Relaxed structures: Y5N

In Y5N, every N atom was replaced by O, P or As. Each began in the structure of Y5N, and the atoms and the lattice relaxed within its symmetry.

Y5N (R-3m), relaxed in optPBE-vdW (VASP):
{"group": "R-3m", "cell": {"a": 3.524, "c": 44.495}, "sites": [["N", "3b", 0, 0, 0.5], ["Y", "3a", 0, 0, 0], ["Y", "6c", 0, 0, 0.1969], ["Y", "6c", 0, 0, 0.3988]]}

Y5N (R-3m), relaxed in r2SCAN+D3(BJ)-ATM (our DFT code):
{"group": "R-3m", "cell": {"a": 3.523, "c": 44.524}, "sites": [["N", "3b", 0, 0, 0.5], ["Y", "3a", 0, 0, 0], ["Y", "6c", 0, 0, 0.1966], ["Y", "6c", 0, 0, 0.3992]]}

Y5N (R-3m), relaxed in LDA (CP2K):
{"group": "R-3m", "cell": {"a": 3.431, "c": 43.514}, "sites": [["N", "3b", 0, 0, 0.5], ["Y", "3a", 0, 0, 0], ["Y", "6c", 0, 0, 0.1969], ["Y", "6c", 0, 0, 0.3983]]}

Y5O (R-3m), relaxed in PBEsol (our DFT code):
{"group": "R-3m", "cell": {"a": 3.493, "c": 43.184}, "sites": [["O", "3b", 0, 0, 0.5], ["Y", "3a", 0, 0, 0], ["Y", "6c", 0, 0, 0.1969], ["Y", "6c", 0, 0, 0.3996]]}

Y5O (R-3m), relaxed in optPBE-vdW (VASP):
{"group": "R-3m", "cell": {"a": 3.542, "c": 43.733}, "sites": [["O", "3b", 0, 0, 0.5], ["Y", "3a", 0, 0, 0], ["Y", "6c", 0, 0, 0.1973], ["Y", "6c", 0, 0, 0.3997]]}

Y5O (R-3m), relaxed in r2SCAN+D3(BJ)-ATM (our DFT code):
{"group": "R-3m", "cell": {"a": 3.541, "c": 43.712}, "sites": [["O", "3b", 0, 0, 0.5], ["Y", "3a", 0, 0, 0], ["Y", "6c", 0, 0, 0.1966], ["Y", "6c", 0, 0, 0.4]]}

Y5P (R-3m), relaxed in PBEsol (our DFT code):
{"group": "R-3m", "cell": {"a": 3.688, "c": 44.733}, "sites": [["P", "3b", 0, 0, 0.5], ["Y", "3a", 0, 0, 0], ["Y", "6c", 0, 0, 0.2034], ["Y", "6c", 0, 0, 0.396]]}

Y5P (R-3m), relaxed in optPBE-vdW (VASP):
{"group": "R-3m", "cell": {"a": 3.742, "c": 45.303}, "sites": [["P", "3b", 0, 0, 0.5], ["Y", "3a", 0, 0, 0], ["Y", "6c", 0, 0, 0.2035], ["Y", "6c", 0, 0, 0.3961]]}

Y5P (R-3m), relaxed in r2SCAN+D3(BJ)-ATM (our DFT code):
{"group": "R-3m", "cell": {"a": 3.748, "c": 45.501}, "sites": [["P", "3b", 0, 0, 0.5], ["Y", "3a", 0, 0, 0], ["Y", "6c", 0, 0, 0.2029], ["Y", "6c", 0, 0, 0.3962]]}

Y5As (R-3m), relaxed in PBEsol (our DFT code):
{"group": "R-3m", "cell": {"a": 3.73, "c": 44.857}, "sites": [["As", "3b", 0, 0, 0.5], ["Y", "3a", 0, 0, 0], ["Y", "6c", 0, 0, 0.2053], ["Y", "6c", 0, 0, 0.3956]]}

Y5As (R-3m), relaxed in optPBE-vdW (VASP):
{"group": "R-3m", "cell": {"a": 3.787, "c": 45.432}, "sites": [["As", "3b", 0, 0, 0.5], ["Y", "3a", 0, 0, 0], ["Y", "6c", 0, 0, 0.2055], ["Y", "6c", 0, 0, 0.3956]]}

Y5As (R-3m), relaxed in r2SCAN+D3(BJ)-ATM (our DFT code):
{"group": "R-3m", "cell": {"a": 3.793, "c": 45.578}, "sites": [["As", "3b", 0, 0, 0.5], ["Y", "3a", 0, 0, 0], ["Y", "6c", 0, 0, 0.2046], ["Y", "6c", 0, 0, 0.3958]]}

Y5As (R-3m), relaxed in HSE06 (our DFT code):
{"group": "R-3m", "cell": {"a": 3.808, "c": 46.122}, "sites": [["As", "3b", 0, 0, 0.5], ["Y", "3a", 0, 0, 0], ["Y", "6c", 0, 0, 0.2041], ["Y", "6c", 0, 0, 0.3955]]}

Y5As (R-3m), relaxed in LDA (CP2K):
{"group": "R-3m", "cell": {"a": 3.686, "c": 44.129}, "sites": [["As", "3b", 0, 0, 0.5], ["Y", "3a", 0, 0, 0], ["Y", "6c", 0, 0, 0.2055], ["Y", "6c", 0, 0, 0.3955]]}
